Relaxed surfaces of Ti2V2C3 (C2/m)

Miller indices refer to the conventional cell with roughly a = 9.9 Å, b = 3.0 Å, c = 5.2 Å, beta = 103.0°. A slab's termination, or an adsorbate's site, needn't be the most stable one. Unless it was free, the lattice is the bulk crystal's, which may come from another functional.

A (31-1) slab (15 C, 10 Ti and 10 V atoms), relaxed in r2SCAN:
35
Lattice="5.9408 0 0 2.5845 5.8818 0 0 0 23.6618" pbc="T T F"
C 4.329 1.52 7.43
C 7.104 4.424 7.4
C 1.297 1.438 7.466
V 5.698 0.139 7.605
Ti 2.733 2.97 7.595
Ti 5.489 5.869 7.6
V 5.872 2.829 7.703
V 4.248 1.541 9.516
Ti 1.361 1.422 9.727
C 5.722 2.912 9.687
C 2.792 2.964 9.671
Ti 7.158 4.45 9.668
C 5.551 5.875 9.669
V 4.296 4.317 9.805
V 2.696 3.013 11.658
Ti 3.046 0.018 11.806
C 1.434 1.451 11.831
C 4.185 4.369 11.831
C 7.209 4.415 11.83
Ti 5.763 2.883 11.856
V 2.757 5.77 12.004
Ti 1.507 1.48 13.935
V 7.097 4.466 13.857
C 5.843 2.908 13.993
Ti 4.236 4.334 13.994
C 2.66 5.82 13.991
C 5.672 5.872 13.974
V 4.561 1.36 14.146
V 2.937 0.073 15.959
V 3.111 2.762 16.057
Ti 5.905 2.914 16.062
Ti 2.72 5.814 16.067
C 4.48 1.382 16.232
C 1.571 1.464 16.196
C 4.29 4.36 16.262

A (001) slab (9 C, 6 Ti and 6 V atoms), relaxed in r2SCAN:
21
Lattice="3.021 0 0 1.5105 5.0325 0 0 0 28.1188" pbc="T T F"
V 1.511 1.61 7.466
C 3.021 2.825 7.735
Ti 1.511 4.241 8.458
C 1.511 0.613 9.077
Ti 3.021 1.966 9.829
C 1.511 3.428 10.37
V 3.021 4.655 10.847
V 1.511 2.854 12.312
C 3.021 4.084 12.789
Ti 3.021 0.497 13.395
C 1.511 1.863 14.059
Ti 3.021 3.229 14.723
C 1.511 4.674 15.329
V 1.511 0.871 15.807
V 1.511 4.103 17.272
C 1.511 0.297 17.749
Ti 3.021 1.76 18.29
C 1.511 3.112 19.042
Ti 3.021 4.517 19.661
C 3.021 0.901 20.384
V 1.511 2.116 20.653

A (101) slab (18 C, 12 Ti and 12 V atoms), relaxed in r2SCAN:
42
Lattice="3.021 0 0 0 12.3478 0 0 0 24.9238" pbc="T T F"
C 1.511 4.66 7.323
C 1.511 10.799 7.284
Ti 0 0.118 7.412
C 1.511 1.585 7.365
V 0 5.884 7.463
V 0 9.576 7.511
Ti 0 3.06 7.662
V 1.511 1.389 9.44
V 1.511 4.861 9.441
C 0 6.201 9.376
Ti 1.511 7.787 9.409
C 0 9.32 9.402
C 0 0.07 9.479
Ti 1.511 10.855 9.535
C 1.511 1.604 11.437
Ti 0 3.167 11.373
C 1.511 4.696 11.433
V 0 9.116 11.435
V 0 0.285 11.495
Ti 0 6.209 11.494
C 1.511 7.785 11.489
V 1.511 4.502 13.429
C 0 9.349 13.434
Ti 1.511 10.925 13.43
C 0 0.09 13.491
C 0 3.183 13.487
V 1.511 8.018 13.489
Ti 1.511 1.619 13.55
C 1.511 4.717 15.445
Ti 0 6.279 15.389
V 0 3.398 15.484
C 1.511 7.814 15.522
Ti 0 9.347 15.515
C 1.511 10.933 15.548
V 0 12.273 15.482
Ti 1.511 1.726 17.261
V 1.511 7.558 17.412
Ti 1.511 4.668 17.512
V 1.511 11.25 17.461
C 0 0.126 17.601
C 0 3.201 17.559
C 0 6.335 17.64

A (201) slab (12 C, 8 Ti and 8 V atoms), relaxed in r2SCAN:
28
Lattice="3.021 0 0 1.5105 7.9995 0 0 0 26.3315" pbc="T T F"
V 1.511 6.266 7.459
C 3.021 5.073 7.652
Ti 1.511 3.641 8.397
C 3.021 2.156 8.452
Ti 1.511 0.735 8.807
C 1.511 7.134 9.175
V 3.021 5.853 9.632
V 3.021 2.468 10.501
C 1.511 1.196 10.857
Ti 1.511 7.671 11.242
C 3.021 6.191 11.586
Ti 1.511 4.688 11.914
C 3.021 3.179 12.374
V 1.511 1.918 12.758
V 3.021 6.502 13.573
C 1.511 5.242 13.957
Ti 3.021 3.732 14.418
C 1.511 2.229 14.745
Ti 3.021 0.749 15.09
C 3.021 7.225 15.474
V 1.511 5.952 15.831
V 1.511 2.567 16.7
C 3.021 1.286 17.157
Ti 3.021 7.685 17.524
Ti 3.021 4.779 17.934
C 1.511 6.265 17.879
C 1.511 3.348 18.68
V 3.021 2.155 18.872
